Relaxed structures from a DFT study of atomic O adsorbed on fluorinated anatase TiO2(001), with 4.7 terminal F per nm²

They can include metastable forms and reference structures, such as a clean host or a free molecule. Learned potentials proposed many of the starting structures, and made any amorphous part.

A slab (F12O67Ti36), relaxed in r2SCAN+rVV10 with the first 57 atoms held:
115
Lattice="11.3252 0 0 0 11.3252 0 0 0 27" pbc="T T F"
F 3.768 4.335 5.008
F 7.544 4.325 5
F 11.319 4.337 5.009
F 3.769 6.906 5.009
F 7.546 6.896 5.016
F 11.319 6.907 5.008
O 3.77 1.609 5.82
O 7.545 1.607 5.821
O 11.318 1.609 5.819
O 3.769 9.633 5.819
O 7.543 9.63 5.817
O 11.322 9.633 5.818
Ti 3.769 3.296 6.407
Ti 7.545 3.295 6.405
Ti 11.319 3.296 6.407
Ti 3.769 7.946 6.407
Ti 7.545 7.944 6.408
Ti 11.32 7.946 6.406
Ti 3.769 11.283 6.59
Ti 7.544 11.28 6.59
Ti 11.319 11.283 6.589
O 1.882 3.5 6.858
O 5.658 3.503 6.857
O 9.432 3.503 6.857
O 1.882 7.74 6.858
O 5.657 7.74 6.858
O 9.433 7.743 6.859
O 1.882 11.284 6.949
O 5.657 11.283 6.949
O 9.432 11.28 6.949
O 3.77 3.715 8.383
O 7.545 3.715 8.383
O 11.32 3.714 8.383
O 3.77 7.529 8.384
O 7.545 7.529 8.384
O 11.32 7.528 8.384
O 3.769 11.283 8.504
O 7.545 11.282 8.504
O 11.319 11.285 8.504
Ti 1.884 3.74 8.813
Ti 5.659 3.74 8.813
Ti 9.433 3.74 8.813
Ti 1.882 7.504 8.814
Ti 5.657 7.505 8.814
Ti 9.433 7.505 8.814
Ti 1.882 11.285 8.899
Ti 5.657 11.286 8.899
Ti 9.432 11.286 8.899
O 1.883 5.622 9.229
O 5.657 5.622 9.229
O 9.433 5.622 9.229
O 1.882 1.847 9.27
O 5.657 1.847 9.27
O 9.431 1.847 9.27
O 1.881 9.396 9.271
O 5.657 9.396 9.271
O 9.433 9.396 9.272
O 1.918 3.746 10.829
O 5.623 3.746 10.83
O 9.432 3.74 10.8
O 1.863 7.511 10.833
O 5.677 7.512 10.833
O 9.433 7.497 10.847
O 1.833 11.278 10.848
O 5.706 11.278 10.848
O 9.433 11.289 10.861
Ti 1.927 1.875 11.214
Ti 5.613 1.874 11.215
Ti 9.432 1.867 11.207
Ti 1.803 9.383 11.247
Ti 5.737 9.383 11.247
Ti 1.902 5.636 11.277
Ti 5.637 5.636 11.277
Ti 9.432 5.609 11.27
Ti 9.433 9.364 11.261
O 3.77 1.77 11.587
O 0 1.893 11.598
O 7.539 1.892 11.598
O 3.77 9.476 11.632
O 3.77 5.648 11.671
O 7.542 5.57 11.689
O 11.324 5.57 11.689
O 7.568 9.432 11.688
O 11.298 9.433 11.688
O 1.892 1.721 13.16
O 5.649 1.718 13.16
O 9.433 1.866 13.165
O 9.433 5.401 13.218
O 1.88 5.63 13.249
O 5.661 5.631 13.249
O 1.854 9.425 13.228
O 5.686 9.427 13.227
O 9.433 9.478 13.255
Ti 0.009 1.839 13.485
Ti 7.531 1.838 13.485
Ti 3.769 9.5 13.468
Ti 3.77 1.592 13.606
Ti 0.005 5.223 13.666
Ti 7.535 5.223 13.666
Ti 7.564 9.771 13.707
Ti 11.301 9.772 13.708
O 3.773 3.667 13.788
Ti 3.77 5.562 13.755
F 3.771 7.636 13.952
O 7.573 0.139 14.214
O 11.293 0.141 14.213
O 0.08 3.521 14.202
O 7.459 3.521 14.2
O 3.769 11.171 14.163
O 3.771 2.852 14.963
F 7.62 6.233 15.089
F 11.246 6.236 15.086
F 0.011 8.836 15.182
F 7.529 8.832 15.18
F 3.766 5.602 15.506
